Relaxed point defects in CuAsS (Pnma)

Each is one defect in a periodic cell, named by the atoms that it adds and removes. Nearby atoms may have rearranged, and its site needn't be the most stable one. Unless it was free, the lattice is the bulk crystal's, which may come from another functional.

As in place of one Cu atom (As25Cu23S24, charge -1, atomic moments summing to 0.6 μB), loosely relaxed in r2SCAN:
72
Lattice="0 0 -10.8187 0 -11.3097 0 -11.3402 0 0" pbc="T T T"
As -7.815 -10.372 -10.455
Cu -9.388 -6.628 -10.491
Cu -9.385 -2.813 -10.486
As -5.404 -10.368 -10.143
As -5.5 -6.636 -10.03
As -5.504 -2.796 -10.038
S -1.929 -10.355 -9.854
S -1.9 -6.596 -9.889
S -1.903 -2.794 -9.887
As -11.03 -10.368 -9.06
S -7.586 -6.643 -9.087
S -7.583 -2.81 -9.084
As -11.176 -6.617 -8.95
As -11.177 -2.813 -8.95
Cu -3.694 -10.36 -8.47
Cu -3.699 -6.608 -8.492
Cu -3.707 -2.801 -8.5
S -8.349 -10.371 -8.338
Cu -7.622 -4.728 -7.824
Cu -7.719 -8.333 -7.563
Cu -7.711 -1.1 -7.582
As -0.144 -8.538 -7.347
As -0.145 -4.719 -7.339
As -0.137 -0.897 -7.348
S -3.772 -8.477 -7.196
S -3.765 -4.698 -7.231
S -3.768 -0.929 -7.197
S -9.416 -4.715 -6.408
As -5.823 -4.713 -6.273
As -5.815 -8.466 -6.216
S -9.552 -8.376 -6.177
S -9.539 -1.052 -6.184
As -5.809 -0.955 -6.22
Cu -1.968 -4.702 -5.856
Cu -1.965 -8.481 -5.823
Cu -1.959 -0.934 -5.826
Cu -9.375 -10.368 -5.056
Cu -9.397 -6.461 -4.971
Cu -9.389 -2.953 -4.974
As -5.516 -10.372 -4.593
As -5.519 -6.572 -4.609
S -1.9 -6.568 -4.567
As -5.511 -2.86 -4.615
S -1.888 -2.836 -4.565
S -1.871 -10.358 -4.541
S -7.577 -10.39 -3.65
S -7.571 -6.594 -3.639
S -7.563 -2.867 -3.645
As -11.188 -10.359 -3.53
As -11.232 -6.552 -3.52
As -11.221 -2.855 -3.522
Cu -3.655 -2.871 -3.152
Cu -3.641 -10.347 -3.107
Cu -3.667 -6.538 -3.149
Cu -7.613 -8.492 -2.363
Cu -7.608 -0.981 -2.367
Cu -7.644 -4.725 -2.331
S -3.618 -8.419 -1.886
As -0.169 -8.449 -1.913
As -0.197 -4.707 -1.855
S -3.62 -0.979 -1.898
As -0.164 -0.966 -1.911
S -3.752 -4.701 -1.78
S -9.47 -8.444 -1.025
S -9.464 -1.014 -1.031
As -5.669 -8.498 -0.935
S -9.456 -4.723 -0.948
As -5.665 -0.924 -0.94
As -5.814 -4.714 -0.816
Cu -1.943 -8.511 -0.35
Cu -1.942 -0.895 -0.361
Cu -1.994 -4.694 -0.332

As in place of one S atom (As25Cu24S23, charge -1), relaxed in r2SCAN:
72
Lattice="0 0 -10.8187 0 -11.3097 0 -11.3402 0 0" pbc="T T T"
Cu -9.371 -10.388 -10.524
Cu -9.385 -6.636 -10.483
Cu -9.384 -2.847 -10.484
As -5.5 -10.391 -10.007
As -5.524 -6.634 -10.026
As -5.522 -2.84 -10.024
S -1.916 -10.376 -9.887
S -1.91 -6.614 -9.897
S -1.908 -2.824 -9.893
S -7.589 -6.579 -9.085
S -7.588 -2.89 -9.085
As -11.169 -10.379 -8.991
As -7.628 -10.384 -8.96
As -11.193 -6.622 -8.949
As -11.19 -2.832 -8.948
Cu -3.685 -10.379 -8.476
Cu -3.71 -6.624 -8.492
Cu -3.706 -2.836 -8.487
Cu -7.644 -8.401 -7.726
Cu -7.627 -4.73 -7.748
Cu -7.641 -1.057 -7.731
As -0.139 -8.514 -7.319
As -0.135 -4.732 -7.322
As -0.137 -0.946 -7.32
S -3.779 -8.496 -7.186
S -3.762 -4.727 -7.203
S -3.777 -0.95 -7.191
S -9.426 -4.734 -6.355
S -9.448 -8.485 -6.325
S -9.444 -0.992 -6.328
As -5.842 -8.461 -6.227
As -5.813 -4.717 -6.222
As -5.84 -0.971 -6.231
Cu -1.969 -8.497 -5.802
Cu -1.96 -4.726 -5.818
Cu -1.97 -0.953 -5.805
Cu -9.38 -10.391 -5.065
Cu -9.369 -6.602 -5.043
Cu -9.38 -2.865 -5.036
As -5.531 -10.377 -4.618
As -5.499 -6.585 -4.583
As -5.492 -2.859 -4.588
S -1.917 -10.376 -4.504
S -1.91 -6.597 -4.516
S -1.905 -2.843 -4.522
S -7.589 -10.406 -3.661
S -7.574 -6.627 -3.65
S -7.57 -2.869 -3.658
As -11.203 -10.379 -3.546
As -11.203 -6.598 -3.545
As -11.205 -2.841 -3.536
Cu -3.704 -10.371 -3.077
Cu -3.679 -6.577 -3.076
Cu -3.673 -2.862 -3.086
Cu -7.612 -8.517 -2.352
Cu -7.611 -0.98 -2.351
Cu -7.63 -4.738 -2.342
As -0.145 -8.49 -1.913
As -0.154 -4.727 -1.897
As -0.148 -0.96 -1.904
S -3.73 -8.464 -1.804
S -3.73 -4.712 -1.752
S -3.729 -0.969 -1.811
S -9.425 -8.514 -0.97
S -9.424 -0.972 -0.968
S -9.435 -4.746 -0.95
As -5.788 -8.532 -0.834
As -5.804 -4.734 -0.826
As -5.785 -0.941 -0.834
Cu -1.954 -8.509 -0.381
Cu -1.967 -0.944 -0.377
Cu -1.95 -4.72 -0.349

S in place of one Cu atom (As24Cu23S25, charge -1), loosely relaxed in r2SCAN:
72
Lattice="0 0 -10.8187 0 -11.3097 0 -11.3402 0 0" pbc="T T T"
Cu -9.415 -6.737 -10.469
S -8.513 -0.146 -10.504
Cu -9.396 -3.07 -10.388
As -5.396 -10.334 -9.969
As -5.551 -6.565 -9.989
As -5.62 -2.756 -10.004
S -1.842 -10.322 -9.876
S -1.925 -6.568 -9.895
S -1.939 -2.783 -9.892
S -7.628 -6.61 -9.066
As -11.098 -10.327 -8.961
S -7.61 -2.964 -8.959
As -11.219 -6.606 -8.925
As -11.228 -2.811 -8.939
S -7.221 -10.311 -8.682
Cu -3.717 -6.568 -8.493
Cu -3.75 -2.789 -8.512
Cu -3.569 -10.332 -8.408
Cu -7.634 -4.809 -7.658
Cu -7.64 -1.041 -7.723
Cu -7.655 -8.355 -7.645
As -0.182 -8.488 -7.292
As -0.161 -4.7 -7.3
As -0.141 -0.892 -7.324
S -3.775 -8.434 -7.175
S -3.749 -4.677 -7.21
S -3.767 -0.924 -7.175
S -9.476 -8.439 -6.311
S -9.463 -4.696 -6.314
S -9.439 -0.914 -6.334
As -5.812 -8.438 -6.163
As -5.781 -4.743 -6.208
As -5.814 -0.989 -6.188
Cu -2 -8.46 -5.76
Cu -1.977 -4.682 -5.789
Cu -1.965 -0.924 -5.782
Cu -9.406 -10.329 -5.04
Cu -9.388 -6.565 -5.017
Cu -9.4 -2.796 -5.049
As -5.522 -10.372 -4.582
As -5.444 -2.888 -4.591
S -1.96 -10.35 -4.471
As -5.489 -6.599 -4.534
S -1.942 -6.561 -4.486
S -1.922 -2.809 -4.481
S -7.6 -10.314 -3.663
S -7.534 -2.958 -3.73
S -7.582 -6.629 -3.638
As -11.24 -10.292 -3.53
As -11.228 -6.537 -3.534
As -11.224 -2.756 -3.507
Cu -3.729 -10.403 -3.011
Cu -3.682 -6.567 -3.009
Cu -3.674 -2.783 -3.004
Cu -7.698 -1.001 -2.702
Cu -7.718 -8.465 -2.281
Cu -7.632 -4.762 -2.325
As -0.188 -8.409 -1.905
As -0.151 -4.684 -1.886
As -0.182 -0.871 -1.875
S -3.809 -8.47 -1.758
S -3.764 -4.684 -1.722
S -3.85 -0.938 -1.703
S -9.386 -1.396 -1.235
S -9.44 -4.864 -0.951
S -9.546 -8.591 -0.942
As -5.861 -8.456 -0.777
As -5.838 -4.668 -0.798
As -6.156 -0.82 -0.744
Cu -2.007 -8.456 -0.373
Cu -1.956 -4.674 -0.352
Cu -2.022 -0.894 -0.375

S in place of one As atom (As23Cu24S25, charge +1), loosely relaxed in r2SCAN:
72
Lattice="0 0 -10.8187 0 -11.3097 0 -11.3402 0 0" pbc="T T T"
Cu -9.356 -6.602 -10.467
Cu -9.361 -2.833 -10.463
Cu -9.486 -10.358 -10.347
As -5.547 -10.375 -10.022
As -5.514 -6.597 -10.017
As -5.51 -2.839 -10.016
S -1.859 -10.348 -9.893
S -1.901 -6.586 -9.886
S -1.897 -2.812 -9.88
S -7.568 -6.597 -9.056
S -7.567 -2.838 -9.063
S -7.594 -10.375 -9.025
S -11.25 -10.353 -8.946
As -11.18 -6.602 -8.943
As -11.179 -2.841 -8.932
Cu -3.681 -10.364 -8.536
Cu -3.694 -6.596 -8.478
Cu -3.692 -2.831 -8.477
Cu -7.631 -8.474 -7.758
Cu -7.624 -4.71 -7.761
Cu -7.628 -0.965 -7.757
As -0.142 -8.465 -7.289
As -0.135 -4.729 -7.286
As -0.133 -1.012 -7.263
S -3.762 -8.487 -7.197
S -3.756 -4.711 -7.178
S -3.758 -0.931 -7.199
S -9.448 -8.511 -6.37
S -9.419 -4.727 -6.352
S -9.437 -0.954 -6.354
As -5.812 -8.479 -6.225
As -5.813 -4.704 -6.221
As -5.808 -0.935 -6.226
Cu -1.978 -8.481 -5.773
Cu -1.967 -4.711 -5.768
Cu -1.972 -0.946 -5.772
Cu -9.376 -6.614 -5.07
Cu -9.364 -2.841 -5.057
Cu -9.376 -10.376 -5.048
As -5.521 -10.364 -4.594
As -5.524 -6.598 -4.593
As -5.511 -2.818 -4.594
S -1.906 -10.366 -4.48
S -1.901 -6.6 -4.492
S -1.891 -2.823 -4.489
S -7.593 -6.62 -3.652
S -7.585 -10.383 -3.649
S -7.577 -2.833 -3.648
As -11.191 -10.372 -3.523
As -11.188 -6.604 -3.526
As -11.179 -2.824 -3.521
Cu -3.7 -10.358 -3.074
Cu -3.693 -6.603 -3.072
Cu -3.682 -2.809 -3.068
Cu -7.634 -4.722 -2.356
Cu -7.659 -8.5 -2.342
Cu -7.653 -0.95 -2.339
As -0.145 -8.49 -1.885
As -0.143 -4.718 -1.891
As -0.137 -0.945 -1.88
S -3.754 -8.481 -1.759
S -3.735 -4.702 -1.784
S -3.745 -0.921 -1.757
S -9.444 -8.508 -0.913
S -9.425 -4.721 -0.944
S -9.434 -0.929 -0.905
As -5.823 -8.48 -0.826
As -5.799 -4.714 -0.839
As -5.816 -0.956 -0.827
Cu -1.975 -8.483 -0.355
Cu -1.963 -4.704 -0.36
Cu -1.967 -0.927 -0.349

S in place of one As atom (As23Cu24S25, charge -1), loosely relaxed in r2SCAN:
72
Lattice="0 0 -10.8187 0 -11.3097 0 -11.3402 0 0" pbc="T T T"
Cu -9.375 -10.435 -10.48
Cu -9.41 -6.62 -10.396
Cu -9.386 -2.854 -10.446
As -5.523 -10.347 -9.985
As -5.523 -6.583 -9.98
As -5.531 -2.81 -9.984
S -1.882 -10.421 -9.936
S -1.887 -6.59 -9.868
S -1.915 -2.821 -9.878
S -11.267 -11.083 -9.354
S -7.599 -10.376 -9.044
S -7.591 -6.621 -9.042
S -7.598 -2.841 -9.034
As -11.197 -2.884 -8.896
As -11.196 -6.667 -8.832
Cu -3.644 -10.327 -8.476
Cu -3.688 -6.612 -8.474
Cu -3.7 -2.83 -8.468
Cu -7.667 -4.734 -7.751
Cu -7.685 -8.498 -7.73
Cu -7.647 -0.947 -7.748
As -0.142 -0.977 -7.353
As -0.141 -8.527 -7.35
As -0.176 -4.753 -7.311
S -3.765 -4.712 -7.174
S -3.752 -0.921 -7.187
S -3.709 -8.454 -7.129
S -9.453 -0.891 -6.353
As -5.816 -8.482 -6.251
S -9.441 -8.415 -6.3
S -9.455 -4.694 -6.341
As -5.832 -4.738 -6.233
As -5.81 -0.936 -6.231
Cu -1.865 -8.343 -5.785
Cu -1.969 -4.696 -5.78
Cu -1.955 -0.868 -5.78
Cu -9.368 -10.307 -5.051
Cu -9.389 -2.794 -5.069
Cu -9.385 -6.553 -5.002
As -5.517 -10.351 -4.599
As -5.528 -6.618 -4.576
As -5.523 -2.852 -4.618
S -1.904 -10.283 -4.488
S -1.91 -2.779 -4.507
S -1.934 -6.524 -4.407
S -7.585 -2.835 -3.667
S -7.576 -10.36 -3.641
S -7.584 -6.591 -3.614
As -11.197 -10.355 -3.529
As -11.209 -6.576 -3.504
As -11.201 -2.828 -3.533
Cu -3.693 -10.344 -3.076
Cu -3.704 -2.865 -3.096
Cu -3.715 -6.611 -3.015
Cu -7.626 -0.951 -2.385
Cu -7.653 -8.481 -2.318
Cu -7.645 -4.695 -2.333
As -0.145 -8.487 -1.874
As -0.14 -4.713 -1.869
As -0.144 -0.964 -1.912
S -3.806 -0.956 -1.835
S -3.741 -8.493 -1.721
S -3.757 -4.709 -1.747
S -9.407 -1.013 -0.997
S -9.446 -8.51 -0.89
S -9.428 -4.749 -0.911
As -5.82 -8.464 -0.799
As -5.824 -4.69 -0.801
As -5.833 -0.924 -0.817
Cu -2.037 -0.992 -0.449
Cu -1.949 -8.489 -0.305
Cu -1.959 -4.711 -0.348

S in place of one As atom (As23Cu24S25, charge -3), loosely relaxed in r2SCAN:
72
Lattice="0 0 -10.8187 0 -11.3097 0 -11.3402 0 0" pbc="T T T"
Cu -9.388 -6.632 -10.468
Cu -9.367 -2.821 -10.454
Cu -9.543 -10.373 -10.262
S -2.732 -10.346 -10.266
As -5.2 -10.354 -9.955
As -5.506 -6.606 -10.014
As -5.496 -2.813 -10.019
S -1.862 -6.614 -9.861
S -1.852 -2.756 -9.855
S -7.61 -10.377 -9.121
S -7.583 -6.622 -9.07
S -7.562 -2.828 -9.062
As -11.126 -6.61 -8.864
As -11.118 -2.812 -8.864
S -11.183 -10.389 -8.678
Cu -3.682 -6.578 -8.499
Cu -3.672 -2.844 -8.492
Cu -3.49 -10.355 -8.129
Cu -7.655 -8.545 -7.805
Cu -7.694 -4.725 -7.798
Cu -7.632 -0.891 -7.802
As -0.09 -8.515 -7.387
As -0.205 -4.72 -7.405
As -0.065 -0.94 -7.359
S -3.769 -4.705 -7.169
S -3.713 -8.395 -7.098
S -3.699 -1.008 -7.106
S -9.482 -4.728 -6.387
S -9.403 -8.485 -6.335
As -5.871 -4.716 -6.273
S -9.371 -0.994 -6.328
As -5.827 -8.479 -6.247
As -5.81 -0.95 -6.247
Cu -1.847 -8.508 -5.788
Cu -1.943 -4.72 -5.801
Cu -1.843 -0.947 -5.783
Cu -9.391 -10.39 -5.065
Cu -9.398 -6.6 -5.059
Cu -9.398 -2.869 -5.035
As -5.519 -10.375 -4.606
As -5.556 -6.583 -4.619
As -5.55 -2.869 -4.626
S -1.894 -10.373 -4.461
S -1.878 -6.59 -4.49
S -1.871 -2.844 -4.484
S -7.583 -10.376 -3.644
S -7.608 -6.614 -3.625
S -7.593 -2.825 -3.619
As -11.184 -10.364 -3.5
As -11.181 -6.588 -3.5
As -11.178 -2.83 -3.485
Cu -3.706 -6.483 -3.16
Cu -3.704 -2.928 -3.159
Cu -3.699 -10.359 -3.067
Cu -7.656 -8.507 -2.303
Cu -7.614 -4.717 -2.34
Cu -7.642 -0.926 -2.297
As -0.166 -8.491 -1.857
S -3.806 -8.378 -1.931
As -0.13 -4.717 -1.857
S -3.802 -1.032 -1.932
As -0.157 -0.932 -1.847
S -3.692 -4.705 -1.74
S -9.46 -8.557 -0.895
S -9.397 -4.728 -0.933
S -9.446 -0.908 -0.892
As -5.762 -8.521 -0.81
As -5.783 -4.706 -0.818
As -5.752 -0.885 -0.804
Cu -2.046 -8.442 -0.426
Cu -2.05 -0.943 -0.43
Cu -1.918 -4.679 -0.287

S in place of one As atom (As23Cu24S25, charge -2, atomic moments summing to 0.6 μB), loosely relaxed in r2SCAN:
72
Lattice="0 0 -10.8187 0 -11.3097 0 -11.3402 0 0" pbc="T T T"
Cu -9.373 -6.633 -10.462
Cu -9.361 -2.816 -10.454
Cu -9.508 -10.368 -10.262
S -2.726 -10.35 -10.267
As -5.196 -10.361 -9.958
As -5.504 -6.607 -10.022
As -5.499 -2.82 -10.025
S -1.876 -6.614 -9.883
S -1.871 -2.763 -9.875
S -7.591 -10.378 -9.104
S -7.57 -6.624 -9.07
S -7.557 -2.828 -9.065
As -11.153 -6.627 -8.899
As -11.147 -2.799 -8.896
S -11.173 -10.385 -8.709
Cu -3.685 -6.575 -8.5
Cu -3.68 -2.842 -8.494
Cu -3.484 -10.354 -8.133
Cu -7.649 -8.544 -7.799
Cu -7.681 -4.725 -7.8
Cu -7.632 -0.895 -7.798
As -0.087 -8.545 -7.35
As -0.171 -4.719 -7.375
As -0.068 -0.909 -7.328
S -3.772 -4.703 -7.17
S -3.727 -8.395 -7.106
S -3.716 -1.006 -7.113
S -9.459 -4.727 -6.371
S -9.399 -8.481 -6.328
As -5.869 -4.718 -6.271
S -9.374 -0.983 -6.32
As -5.831 -8.479 -6.24
As -5.818 -0.958 -6.242
Cu -1.878 -8.501 -5.783
Cu -1.948 -4.716 -5.807
Cu -1.876 -0.936 -5.779
Cu -9.374 -10.381 -5.052
Cu -9.381 -6.598 -5.049
Cu -9.384 -2.862 -5.031
As -5.524 -10.378 -4.604
As -5.556 -6.584 -4.616
As -5.55 -2.871 -4.623
S -1.891 -10.366 -4.464
S -1.87 -6.588 -4.502
S -1.865 -2.838 -4.503
S -7.577 -10.379 -3.629
S -7.6 -6.619 -3.614
S -7.589 -2.826 -3.611
As -11.184 -10.366 -3.499
As -11.178 -6.592 -3.503
As -11.179 -2.826 -3.494
Cu -3.703 -6.489 -3.166
Cu -3.699 -2.926 -3.169
Cu -3.701 -10.36 -3.072
Cu -7.65 -8.51 -2.288
Cu -7.624 -4.72 -2.333
Cu -7.643 -0.931 -2.285
As -0.166 -8.491 -1.851
S -3.807 -8.381 -1.937
As -0.128 -4.712 -1.86
S -3.809 -1.032 -1.941
As -0.161 -0.932 -1.839
S -3.706 -4.704 -1.748
S -9.46 -8.553 -0.888
S -9.407 -4.727 -0.918
S -9.45 -0.903 -0.883
As -5.754 -8.525 -0.808
As -5.787 -4.712 -0.825
As -5.751 -0.891 -0.804
Cu -2.056 -8.449 -0.437
Cu -2.065 -0.945 -0.442
Cu -1.93 -4.682 -0.307
